Relaxed structures: TaRh

In TaRh, a fraction x of the Rh atoms was replaced by Au. Every composition used one cell of 8 atoms with 4 of these sites, and the atoms and the lattice relaxed.

TaRh (P4/mmm), relaxed in BLYP (VASP):
{"group": "P4/mmm", "cell": {"a": 2.912, "c": 3.917}, "sites": [["Rh", "1d", 0.5, 0.5, 0.5], ["Ta", "1a", 0, 0, 0]]}

TaRh (P4/mmm), relaxed in HSE06 (our DFT code):
{"group": "P4/mmm", "cell": {"a": 2.847, "c": 3.825}, "sites": [["Rh", "1d", 0.5, 0.5, 0.5], ["Ta", "1a", 0, 0, 0]]}

Ta4Rh3Au (I4/mmm), relaxed in PBEsol (our DFT code):
{"group": "I4/mmm", "cell": {"a": 5.625, "c": 7.93}, "sites": [["Au", "2b", 0, 0, 0.5], ["Rh", "2a", 0, 0, 0], ["Rh", "4c", 0, 0.5, 0], ["Ta", "8f", 0.25, 0.25, 0.25]]}

Ta4Rh3Au (I4/mmm), relaxed in HSE06 (our DFT code):
{"group": "I4/mmm", "cell": {"a": 5.638, "c": 7.966}, "sites": [["Au", "2b", 0, 0, 0.5], ["Rh", "2a", 0, 0, 0], ["Rh", "4c", 0, 0.5, 0], ["Ta", "8f", 0.25, 0.25, 0.25]]}

Ta2RhAu (P4/mmm), relaxed in r2SCAN (our DFT code):
{"group": "P4/mmm", "cell": {"a": 3.978, "c": 4.113}, "sites": [["Au", "1d", 0.5, 0.5, 0.5], ["Rh", "1b", 0, 0, 0.5], ["Ta", "2f", 0, 0.5, 0]]}

Ta2RhAu (P4/mmm), relaxed in PBEsol (our DFT code):
{"group": "P4/mmm", "cell": {"a": 3.959, "c": 4.084}, "sites": [["Au", "1d", 0.5, 0.5, 0.5], ["Rh", "1b", 0, 0, 0.5], ["Ta", "2f", 0, 0.5, 0]]}

Ta2RhAu (P4/mmm), relaxed in BLYP (VASP):
{"group": "P4/mmm", "cell": {"a": 4.075, "c": 4.198}, "sites": [["Au", "1d", 0.5, 0.5, 0.5], ["Rh", "1b", 0, 0, 0.5], ["Ta", "2f", 0, 0.5, 0]]}

Ta2RhAu (P4/mmm), relaxed in BEEF-vdW (VASP):
{"group": "P4/mmm", "cell": {"a": 4.022, "c": 4.146}, "sites": [["Au", "1d", 0.5, 0.5, 0.5], ["Rh", "1b", 0, 0, 0.5], ["Ta", "2f", 0, 0.5, 0]]}

Ta2RhAu (P4/mmm), relaxed in HSE06 (our DFT code):
{"group": "P4/mmm", "cell": {"a": 3.961, "c": 4.125}, "sites": [["Au", "1d", 0.5, 0.5, 0.5], ["Rh", "1b", 0, 0, 0.5], ["Ta", "2f", 0, 0.5, 0]]}

Ta4RhAu3 (I4/mmm), relaxed in HSE06 (our DFT code):
{"group": "I4/mmm", "cell": {"a": 5.653, "c": 8.359}, "sites": [["Au", "2a", 0, 0, 0], ["Au", "4c", 0, 0.5, 0], ["Rh", "2b", 0, 0, 0.5], ["Ta", "8f", 0.25, 0.25, 0.25]]}

TaAu (P4/mmm), relaxed in BLYP (VASP):
{"group": "P4/mmm", "cell": {"a": 2.961, "c": 4.241}, "sites": [["Au", "1d", 0.5, 0.5, 0.5], ["Ta", "1a", 0, 0, 0]]}

TaAu (P4/mmm), relaxed in BEEF-vdW (VASP):
{"group": "P4/mmm", "cell": {"a": 2.92, "c": 4.189}, "sites": [["Au", "1d", 0.5, 0.5, 0.5], ["Ta", "1a", 0, 0, 0]]}

TaAu (P4/mmm), relaxed in HSE06 (our DFT code):
{"group": "P4/mmm", "cell": {"a": 2.895, "c": 4.13}, "sites": [["Au", "1d", 0.5, 0.5, 0.5], ["Ta", "1a", 0, 0, 0]]}
